Relaxed structures: P63mc MoN(10-10) on P4/nmm PrSF(001)

1 cell of MoN(10-10) on 2 of PrSF(001), with [1-210] along [110]; the film is strained by −0.4% and −2.0% in the plane and +1.8% along its normal. The learned potential PET-MAD placed the film on the substrate, for up to three pairs of terminations. DFT then relaxed up to 6 Å on each side of the interface, with the rest of the substrate held and the rest of the film rigid, and the same atoms of each slab alone.

The interface (12 F, 24 Mo, 24 N, 12 Pr and 12 S atoms), relaxed in r2SCAN+rVV10:
84
Lattice="3.9719 3.9719 0 -3.9719 3.9719 0 0 0 48" pbc="T T F"
S -1.981 3.972 6.672
S 1.991 3.972 6.672
Pr 0.005 1.98 7.602
Pr 0.005 5.952 7.602
F -1.983 1.982 9.245
F -3.966 3.967 9.246
F 0.006 3.967 9.246
F -1.983 5.954 9.245
Pr -1.985 3.97 10.872
Pr 1.987 3.97 10.872
S 0 1.986 11.741
S 0 5.958 11.741
S -1.986 3.972 13.814
S 1.986 3.972 13.814
Pr 0 1.986 14.66
Pr 0 5.958 14.66
F 0 0 16.242
F -1.986 1.986 16.242
F 1.986 1.986 16.242
F 0 3.972 16.242
Pr -1.986 3.972 17.823
Pr 1.986 3.972 17.823
S 0 1.986 18.669
S 0 5.958 18.669
S -1.986 3.972 20.742
S 1.986 3.972 20.742
Pr -0.016 2 21.619
Pr 0.018 5.94 21.567
F -0.005 4.015 23.129
F 1.94 5.978 23.112
F -1.91 5.945 23.259
F 0.002 7.861 23.27
Pr -1.948 3.938 24.659
Pr 2.221 3.706 25.049
S -0.17 2.111 25.363
S 0.357 5.613 25.909
N 1.664 2.284 27.248
N 3.433 4.306 27.335
Mo -0.333 2.441 27.859
Mo 1.451 4.236 28.081
Mo -2.524 4.353 28.184
Mo -0.482 6.387 28.201
N -0.521 4.326 28.832
N 1.566 6.296 28.778
N 0.365 1.481 29.693
N 2.441 3.367 29.734
Mo -1.557 5.299 30.42
Mo 0.522 7.38 30.399
Mo 0.519 3.41 30.644
Mo 2.393 5.3 30.613
N -1.559 3.395 31.4
N 0.382 5.45 31.39
N 1.516 2.324 32.209
N 3.519 4.301 32.155
Mo -0.541 2.35 32.899
Mo 1.501 4.374 32.904
Mo -2.528 4.335 33.188
Mo -0.484 6.361 33.182
N -0.459 4.294 33.897
N 1.536 6.286 33.933
N 0.411 1.444 34.697
N 2.372 3.482 34.695
Mo -1.485 5.415 35.42
Mo 0.427 7.331 35.445
Mo 0.428 3.361 35.696
Mo 2.487 5.416 35.721
N 0.441 5.395 36.448
N -1.589 3.463 36.454
N 1.524 2.336 37.219
N 3.506 4.32 37.233
Mo -0.492 2.377 38.031
Mo 1.486 4.339 38.043
Mo -2.52 4.396 38.181
Mo -0.533 6.372 38.172
N -0.498 4.354 38.902
N 1.487 6.336 38.897
N 0.453 1.42 39.927
N 2.476 3.366 39.911
Mo -1.49 5.306 40.445
Mo 0.541 7.336 40.443
Mo 0.443 3.502 40.477
Mo 2.346 5.405 40.471
N -1.473 3.341 41.214
N 0.463 5.38 41.236

The strained slab of P63mc MoN(10-10) alone (24 Mo and 24 N atoms), relaxed in r2SCAN+rVV10:
48
Lattice="3.9719 3.9719 0 -3.9719 3.9719 0 0 0 26.88" pbc="T T F"
N 1.547 2.281 6.486
N 3.449 4.355 6.52
Mo -0.351 2.345 7.256
Mo 1.485 4.183 7.257
Mo -2.553 4.339 7.346
Mo -0.512 6.386 7.345
N 1.534 6.267 7.755
N -0.519 4.351 7.891
N 0.471 1.373 8.878
N 2.46 3.35 8.883
Mo -1.49 5.308 9.58
Mo 0.516 7.295 9.577
Mo 0.492 3.349 9.729
Mo 2.463 5.319 9.681
N -1.559 3.386 10.538
N 0.429 5.397 10.539
N 1.522 2.308 11.347
N 3.525 4.276 11.287
Mo -0.53 2.327 12.034
Mo 1.512 4.351 12.038
Mo -2.517 4.312 12.323
Mo -0.473 6.337 12.316
N -0.448 4.271 13.032
N 1.547 6.262 13.068
N 0.422 1.42 13.831
N 2.384 3.458 13.83
Mo -1.474 5.392 14.555
Mo 0.439 7.308 14.579
Mo 0.439 3.338 14.83
Mo 2.498 5.393 14.856
N -1.578 3.44 15.589
N 0.452 5.372 15.582
N 1.535 2.312 16.354
N 3.517 4.296 16.368
Mo -0.481 2.353 17.166
Mo 1.497 4.316 17.178
Mo -2.509 4.373 17.316
Mo -0.521 6.348 17.307
N -0.487 4.33 18.037
N 1.498 6.313 18.031
N 2.487 3.343 19.046
N 0.464 1.396 19.062
Mo 0.454 3.478 19.611
Mo -1.479 5.282 19.58
Mo 2.358 5.381 19.606
Mo 0.552 7.313 19.578
N -1.462 3.317 20.349
N 0.474 5.357 20.371

The interface (12 F, 24 Mo, 24 N, 12 Pr and 12 S atoms), relaxed in r2SCAN+rVV10:
84
Lattice="3.9719 3.9719 0 -3.9719 3.9719 0 0 0 48" pbc="T T F"
S -1.981 3.972 6.671
S 1.991 3.972 6.671
Pr 0.005 1.98 7.601
Pr 0.005 5.952 7.601
F -1.983 1.982 9.244
F -3.966 3.967 9.246
F 0.006 3.967 9.246
F -1.983 5.954 9.244
Pr -1.985 3.97 10.871
Pr 1.987 3.97 10.871
S 0 1.986 11.74
S 0 5.958 11.74
S -1.986 3.972 13.813
S 1.986 3.972 13.813
Pr 0 1.986 14.659
Pr 0 5.958 14.659
F 0 0 16.241
F -1.986 1.986 16.241
F 1.986 1.986 16.241
F 0 3.972 16.241
Pr -1.986 3.972 17.823
Pr 1.986 3.972 17.823
S 0 1.986 18.669
S 0 5.958 18.669
S -1.986 3.972 20.742
S 1.986 3.972 20.742
Pr -0.018 2.003 21.566
Pr 0.014 5.941 21.618
F -1.942 1.98 23.13
F 0.021 3.923 23.109
F -0.012 0.072 23.259
F 1.904 1.984 23.27
Pr 1.952 4.006 24.657
Pr -2.253 4.202 25.051
S 0.125 5.782 25.361
S -0.342 2.339 25.908
N 0.297 7.615 27.247
N -1.649 5.407 27.337
Mo 0.456 5.615 27.853
Mo -1.724 3.424 28.082
Mo 0.431 1.498 28.2
Mo 2.366 3.422 28.181
N 0.336 3.547 28.786
N 2.341 5.424 28.828
N -2.587 4.421 29.734
N -0.504 6.319 29.694
Mo 1.423 2.499 30.402
Mo 3.314 4.394 30.412
Mo -0.65 4.379 30.617
Mo 1.426 6.468 30.642
N -0.512 2.359 31.383
N 1.425 4.397 31.41
N -1.665 5.514 32.175
N 0.354 7.451 32.188
Mo -1.562 3.486 32.892
Mo 0.351 5.402 32.917
Mo 0.351 1.432 33.168
Mo 2.41 3.487 33.193
N 0.333 3.487 33.92
N 2.295 5.525 33.919
N -2.512 4.357 34.683
N -0.534 6.335 34.718
Mo 1.368 2.408 35.426
Mo 3.41 4.431 35.431
Mo -0.619 4.392 35.716
Mo 1.425 6.418 35.709
N 1.427 4.378 36.437
N -0.542 2.379 36.471
N -1.642 5.459 37.228
N 0.324 7.476 37.229
Mo -1.64 3.433 38.04
Mo 0.388 5.466 38.031
Mo 0.43 1.452 38.186
Mo 2.366 3.396 38.175
N 0.356 3.468 38.905
N 2.367 5.42 38.896
N -2.567 4.405 39.937
N -0.616 6.423 39.908
Mo 3.345 4.486 40.449
Mo 1.323 2.469 40.453
Mo -0.488 4.392 40.481
Mo 1.42 6.297 40.467
N -0.645 2.482 41.216
N 1.392 4.416 41.239

The strained slab of P63mc MoN(10-10) alone (24 Mo and 24 N atoms), relaxed in r2SCAN+rVV10:
48
Lattice="3.9719 3.9719 0 -3.9719 3.9719 0 0 0 26.88" pbc="T T F"
N -1.594 5.413 6.517
N 0.302 7.488 6.484
Mo 0.375 5.595 7.248
Mo 0.444 1.47 7.345
Mo -1.775 3.445 7.257
Mo 2.346 3.373 7.342
N 0.309 3.509 7.793
N 2.377 5.411 7.879
N -2.594 4.427 8.882
N -0.611 6.413 8.876
Mo 1.339 2.478 9.58
Mo 3.331 4.458 9.576
Mo -0.613 4.447 9.688
Mo 1.352 6.423 9.725
N -0.569 2.401 10.528
N 1.424 4.384 10.544
N -1.691 5.513 11.308
N 0.341 7.441 11.331
Mo -1.585 3.487 12.024
Mo 0.328 5.403 12.049
Mo 0.328 1.433 12.299
Mo 2.387 3.488 12.325
N 0.311 3.487 13.052
N 2.272 5.526 13.05
N -2.535 4.358 13.815
N -0.557 6.336 13.85
Mo 1.345 2.408 14.558
Mo 3.388 4.431 14.563
Mo -0.642 4.393 14.847
Mo 1.402 6.418 14.841
N -0.565 2.38 15.603
N 1.404 4.379 15.569
N -1.665 5.459 16.36
N 0.301 7.476 16.36
Mo -1.663 3.433 17.172
Mo 0.365 5.467 17.162
Mo 0.407 1.453 17.318
Mo 2.344 3.397 17.306
N 0.333 3.469 18.036
N 2.344 5.421 18.028
N -0.638 6.424 19.04
N -2.59 4.406 19.069
Mo 1.3 2.469 19.584
Mo -0.51 4.393 19.613
Mo 3.322 4.487 19.581
Mo 1.398 6.298 19.599
N -0.667 2.483 20.347
N 1.369 4.417 20.371
